Relaxed surfaces of BaGe2 (I41/amd)

Miller indices refer to the conventional cell with roughly a = 4.8 Å, c = 14.7 Å. A slab's termination, or an adsorbate's site, needn't be the most stable one. Unless it was free, the lattice is the bulk crystal's, which may come from another functional.

A (112) slab (10 Ba and 20 Ge atoms), relaxed in r2SCAN:
30
Lattice="6.7781 0 0 0 8.1048 0 0 0 29.1365" pbc="T T F"
Ge 5.101 1.332 7.99
Ge 6.761 5.384 7.99
Ba 1.68 2.479 8.326
Ba 3.404 6.531 8.326
Ge 5.153 3.622 8.915
Ge 6.709 7.674 8.915
Ge 1.721 0.048 10.882
Ge 3.363 4.101 10.882
Ba 5.079 1.175 11.527
Ba 0.004 5.227 11.527
Ge 1.71 2.295 11.884
Ge 3.374 6.347 11.884
Ge 6.751 2.747 14.062
Ge 5.111 6.799 14.062
Ba 3.372 3.853 14.568
Ba 1.711 7.906 14.568
Ge 5.111 0.907 15.075
Ge 6.751 4.96 15.075
Ge 3.374 1.36 17.253
Ge 1.71 5.412 17.253
Ba 0.004 2.48 17.609
Ba 5.079 6.532 17.609
Ge 3.363 3.606 18.254
Ge 1.721 7.658 18.254
Ge 6.709 0.033 20.221
Ge 5.153 4.085 20.221
Ba 3.404 1.176 20.811
Ba 1.68 5.228 20.811
Ge 6.761 2.323 21.147
Ge 5.101 6.375 21.147

A (110) slab (20 Ba and 40 Ge atoms), relaxed in r2SCAN:
60
Lattice="6.7781 0 0 0 14.7245 0 0 0 32.7453" pbc="T T F"
Ba 0 0 8.009
Ge 3.207 1.2 8.275
Ge 3.572 13.525 8.275
Ba 1.61 3.782 9.545
Ba 5.168 10.943 9.545
Ge 4.948 2.475 9.595
Ge 1.83 12.249 9.595
Ge 4.983 4.934 9.66
Ge 1.795 9.79 9.66
Ge 6.743 1.242 11.228
Ge 3.36 6.116 11.229
Ba 0 7.362 11.249
Ge 3.418 8.608 11.229
Ge 0.035 13.482 11.228
Ba 3.389 0 11.473
Ge 1.656 2.484 12.943
Ge 1.653 4.92 12.918
Ge 5.126 9.804 12.918
Ge 5.122 12.241 12.943
Ba 5.055 3.657 13.014
Ba 1.723 11.067 13.014
Ge 6.772 6.143 14.608
Ba 3.389 7.362 14.645
Ge 0.006 8.582 14.608
Ba 0 0 14.707
Ge 3.396 1.219 14.748
Ge 3.382 13.506 14.748
Ge 5.063 4.9 16.336
Ge 1.715 9.825 16.336
Ge 5.063 2.462 16.409
Ba 1.666 3.681 16.373
Ba 5.112 11.043 16.373
Ge 1.715 12.262 16.409
Ge 3.396 6.143 17.997
Ba 0 7.362 18.039
Ge 3.382 8.581 17.997
Ba 3.389 0 18.101
Ge 6.772 1.219 18.137
Ge 0.006 13.505 18.137
Ba 5.055 3.705 19.731
Ba 1.723 11.019 19.731
Ge 1.653 2.442 19.827
Ge 1.656 4.878 19.802
Ge 5.122 9.846 19.802
Ge 5.126 12.282 19.827
Ba 3.389 7.362 21.273
Ba 0 0 21.496
Ge 3.36 1.246 21.516
Ge 6.743 6.12 21.517
Ge 0.035 8.605 21.517
Ge 3.418 13.478 21.516
Ge 4.983 2.428 23.086
Ge 1.795 12.296 23.086
Ba 1.61 3.58 23.2
Ge 4.948 4.887 23.15
Ge 1.83 9.837 23.15
Ba 5.168 11.144 23.2
Ge 3.207 6.162 24.47
Ge 3.572 8.562 24.47
Ba 0 7.362 24.737

A (213) slab (12 Ba and 24 Ge atoms), relaxed in r2SCAN:
36
Lattice="8.1048 0 0 1.4172 10.6231 0 0 0 27.0947" pbc="T T F"
Ba 4.012 1.836 8
Ge 6.82 3.6 8.061
Ge 2.742 4.998 8.538
Ge 0.965 3.295 9.111
Ba 7.971 6.615 9.328
Ge 5.049 4.721 9.474
Ba 3.897 8.167 9.844
Ge 6.801 9.919 9.921
Ge 1.444 0.879 10.104
Ge 9.095 9.726 10.784
Ge 3.668 0.675 11.255
Ba 6.658 2.355 11.441
Ge 5.546 5.854 11.766
Ba 2.613 3.98 11.965
Ge 1.448 7.47 12.248
Ge 7.798 5.535 12.659
Ge 3.685 7.083 13.193
Ba 6.637 8.867 13.323
Ba 2.686 10.433 13.771
Ge 4.221 1.593 13.902
Ge 8.212 3.141 14.435
Ge 6.457 1.206 14.847
Ba 5.293 4.696 15.13
Ge 2.36 2.822 15.328
Ba 1.248 6.322 15.654
Ge 4.238 8.002 15.84
Ge 8.333 9.573 16.31
Ge 6.462 7.797 16.991
Ge 2.522 9.38 17.174
Ba 4.009 0.509 17.25
Ge 2.857 3.956 17.621
Ba 8.04 2.061 17.767
Ge 6.94 5.381 17.984
Ge 5.164 3.678 18.557
Ge 1.086 5.076 19.034
Ba 3.894 6.841 19.095

A (101) slab (6 Ba and 12 Ge atoms), relaxed in r2SCAN:
18
Lattice="4.7929 0 0 -2.3964 7.7424 0 0 0 28.3331" pbc="T T F"
Ba 2.396 3.416 8.1
Ge 0 5.665 8.785
Ge 2.396 0.279 9.46
Ge 0 1.464 9.647
Ge 0 3.805 10.581
Ba 2.396 6.198 11.356
Ba 2.396 1.991 12.473
Ge 0 4.346 13.254
Ge 0 6.688 13.941
Ge 0 0.104 14.393
Ge 0 2.447 15.079
Ba 2.396 4.801 15.86
Ba 2.396 0.595 16.978
Ge 0 2.988 17.752
Ge 0 5.329 18.687
Ge 2.396 6.513 18.873
Ge 0 1.127 19.548
Ba 2.396 3.376 20.233
